Relaxed surfaces of SbAsAl2 (I-42d)

Miller indices refer to the conventional cell with roughly a = 5.9 Å, c = 11.8 Å. A slab's termination, or an adsorbate's site, needn't be the most stable one. Unless it was free, the lattice is the bulk crystal's, which may come from another functional.

A (102) slab with O added as an adsorbate (16 Al, 8 As, 1 O and 8 Sb atoms), relaxed in r2SCAN with the first 16 atoms held:
33
Lattice="5.9306 0 0 0 16.7427 0 0 0 20.7769" pbc="T T F"
Sb 5.922 12.513 5.688
Sb 0.04 16.735 5.656
As 0.052 4.231 5.829
As 5.922 8.375 5.849
Al 4.784 2.22 6.443
Al 4.872 6.278 6.497
Al 4.717 10.342 6.603
Al 4.627 14.655 6.56
Al 1.321 8.473 7.918
Al 1.452 12.543 7.939
Al 1.176 4.181 8.013
Al 1.306 16.619 8.017
Sb 2.81 6.279 8.104
As 2.809 10.459 8.128
Sb 2.814 2.078 8.16
As 2.812 14.629 8.194
As 5.687 16.709 10.008
Sb 5.782 12.571 10.111
As 5.837 4.212 10.184
Sb 5.8 8.394 10.169
Al 4.218 14.737 10.243
Al 4.327 6.201 10.347
Al 4.146 10.475 10.26
Al 4.447 2.135 10.355
Al 1.857 4.501 11.661
Al 1.937 8.468 11.762
Al 1.82 12.446 11.825
Al 1.347 16.467 11.81
As 3.042 6.437 12.434
O 1.592 1.239 12.501
As 3.046 10.478 12.461
Sb 3.012 14.635 12.637
Sb 3.153 2.448 12.723

A (102) slab with O added as an adsorbate (16 Al, 8 As, 1 O and 8 Sb atoms), relaxed in r2SCAN with the first 16 atoms held:
33
Lattice="5.9306 0 0 0 16.7427 0 0 0 20.7769" pbc="T T F"
Sb 5.922 12.513 5.688
Sb 0.04 16.735 5.656
As 0.052 4.231 5.829
As 5.922 8.375 5.849
Al 4.784 2.22 6.443
Al 4.872 6.278 6.497
Al 4.717 10.342 6.603
Al 4.627 14.655 6.56
Al 1.321 8.473 7.918
Al 1.452 12.543 7.939
Al 1.176 4.181 8.013
Al 1.306 16.619 8.017
Sb 2.81 6.279 8.104
As 2.809 10.459 8.128
Sb 2.814 2.078 8.16
As 2.812 14.629 8.194
As 5.773 0.007 10.079
As 5.664 4.117 10.075
Sb 5.804 12.588 10.103
Sb 5.871 8.392 10.222
Al 4.348 2.048 10.326
Al 4.192 10.48 10.25
Al 4.269 14.766 10.253
Al 4.337 6.228 10.366
Al 1.652 16.709 11.71
Al 1.45 3.987 11.755
Al 2.056 8.594 11.782
Al 1.853 12.522 11.806
O 1.708 5.533 12.382
As 3.187 6.575 12.542
As 3.13 10.61 12.463
Sb 2.958 2.051 12.631
Sb 3.037 14.699 12.637

A (102) slab with S added as an adsorbate (16 Al, 8 As, 1 S and 8 Sb atoms), relaxed in r2SCAN with the first 16 atoms held:
33
Lattice="5.9306 0 0 0 16.7427 0 0 0 20.7769" pbc="T T F"
Sb 5.922 12.513 5.688
Sb 0.04 16.735 5.656
As 0.052 4.231 5.829
As 5.922 8.375 5.849
Al 4.784 2.22 6.443
Al 4.872 6.278 6.497
Al 4.717 10.342 6.603
Al 4.627 14.655 6.56
Al 1.321 8.473 7.918
Al 1.452 12.543 7.939
Al 1.176 4.181 8.013
Al 1.306 16.619 8.017
Sb 2.81 6.279 8.104
As 2.809 10.459 8.128
Sb 2.814 2.078 8.16
As 2.812 14.629 8.194
As 5.762 0.021 10.03
As 5.792 4.148 10.153
Sb 5.792 8.32 10.168
Sb 5.805 12.575 10.185
Al 4.401 2.09 10.314
Al 4.174 10.43 10.269
Al 4.243 14.792 10.269
Al 4.298 6.127 10.352
Al 1.777 4.213 11.674
Al 1.928 8.23 11.759
Al 1.919 12.25 11.836
Al 1.337 0.125 11.939
As 2.989 6.162 12.432
As 3.061 10.233 12.45
Sb 3 2.064 12.602
Sb 3.3 14.316 12.79
S 1.053 15.253 13.367

A (102) slab with S added as an adsorbate (16 Al, 8 As, 1 S and 8 Sb atoms), relaxed in r2SCAN with the first 16 atoms held:
33
Lattice="5.9306 0 0 0 16.7427 0 0 0 20.7769" pbc="T T F"
Sb 5.922 12.513 5.688
Sb 0.04 16.735 5.656
As 0.052 4.231 5.829
As 5.922 8.375 5.849
Al 4.784 2.22 6.443
Al 4.872 6.278 6.497
Al 4.717 10.342 6.603
Al 4.627 14.655 6.56
Al 1.321 8.473 7.918
Al 1.452 12.543 7.939
Al 1.176 4.181 8.013
Al 1.306 16.619 8.017
Sb 2.81 6.279 8.104
As 2.809 10.459 8.128
Sb 2.814 2.078 8.16
As 2.812 14.629 8.194
As 5.727 4.187 10.12
Sb 5.78 12.546 10.127
As 5.9 16.727 10.094
Al 4.525 2.029 10.224
Sb 5.763 8.32 10.183
Al 4.142 10.439 10.273
Al 4.282 14.767 10.288
Al 4.22 6.152 10.361
Al 1.898 8.322 11.788
Al 1.404 4.342 11.936
Al 1.825 12.409 11.851
Al 1.628 0.075 11.964
S 3.628 1.435 12.227
As 2.913 6.191 12.447
As 3.007 10.369 12.452
Sb 3.013 14.633 12.645
Sb 1.632 2.24 13.58

A (102) slab with S added as an adsorbate (16 Al, 8 As, 1 S and 8 Sb atoms), relaxed in r2SCAN with the first 16 atoms held:
33
Lattice="5.9306 0 0 0 16.7427 0 0 0 20.7769" pbc="T T F"
Sb 5.922 12.513 5.688
Sb 0.04 16.735 5.656
As 0.052 4.231 5.829
As 5.922 8.375 5.849
Al 4.784 2.22 6.443
Al 4.872 6.278 6.497
Al 4.717 10.342 6.603
Al 4.627 14.655 6.56
Al 1.321 8.473 7.918
Al 1.452 12.543 7.939
Al 1.176 4.181 8.013
Al 1.306 16.619 8.017
Sb 2.81 6.279 8.104
As 2.809 10.459 8.128
Sb 2.814 2.078 8.16
As 2.812 14.629 8.194
As 5.785 4.135 10.136
Sb 5.778 12.563 10.08
As 5.79 16.72 10.085
Sb 5.809 8.365 10.24
Al 4.258 14.75 10.242
Al 4.421 2.057 10.333
Al 4.118 10.475 10.268
Al 4.319 6.133 10.363
Al 1.766 4.155 11.649
Al 1.691 16.671 11.701
Al 2.019 8.146 11.771
Al 1.51 12.593 12.102
As 3.003 6.057 12.431
Sb 2.985 2.034 12.6
As 3.345 10.014 12.59
Sb 3.055 14.637 12.643
S 1.387 10.886 13.455

A (102) slab (16 Al, 8 As and 8 Sb atoms), relaxed in r2SCAN with the first 16 atoms held:
32
Lattice="5.9306 0 0 0 16.7427 0 0 0 20.7769" pbc="T T F"
Sb 5.922 12.513 5.688
Sb 0.04 16.735 5.656
As 0.052 4.231 5.829
As 5.922 8.375 5.849
Al 4.784 2.22 6.443
Al 4.872 6.278 6.497
Al 4.717 10.342 6.603
Al 4.627 14.655 6.56
Al 1.321 8.473 7.918
Al 1.452 12.543 7.939
Al 1.176 4.181 8.013
Al 1.306 16.619 8.017
Sb 2.81 6.279 8.104
As 2.809 10.459 8.128
Sb 2.814 2.078 8.16
As 2.812 14.629 8.194
Sb 5.781 12.541 10.119
As 5.78 16.734 10.083
As 5.776 4.165 10.152
Sb 5.779 8.342 10.176
Al 4.422 2.08 10.335
Al 4.14 10.438 10.267
Al 4.272 14.743 10.257
Al 4.286 6.151 10.361
Al 1.751 4.279 11.678
Al 1.668 16.709 11.714
Al 1.906 8.341 11.787
Al 1.821 12.401 11.839
As 2.958 6.245 12.431
As 3.018 10.387 12.452
Sb 2.958 2.108 12.586
Sb 3.012 14.629 12.623
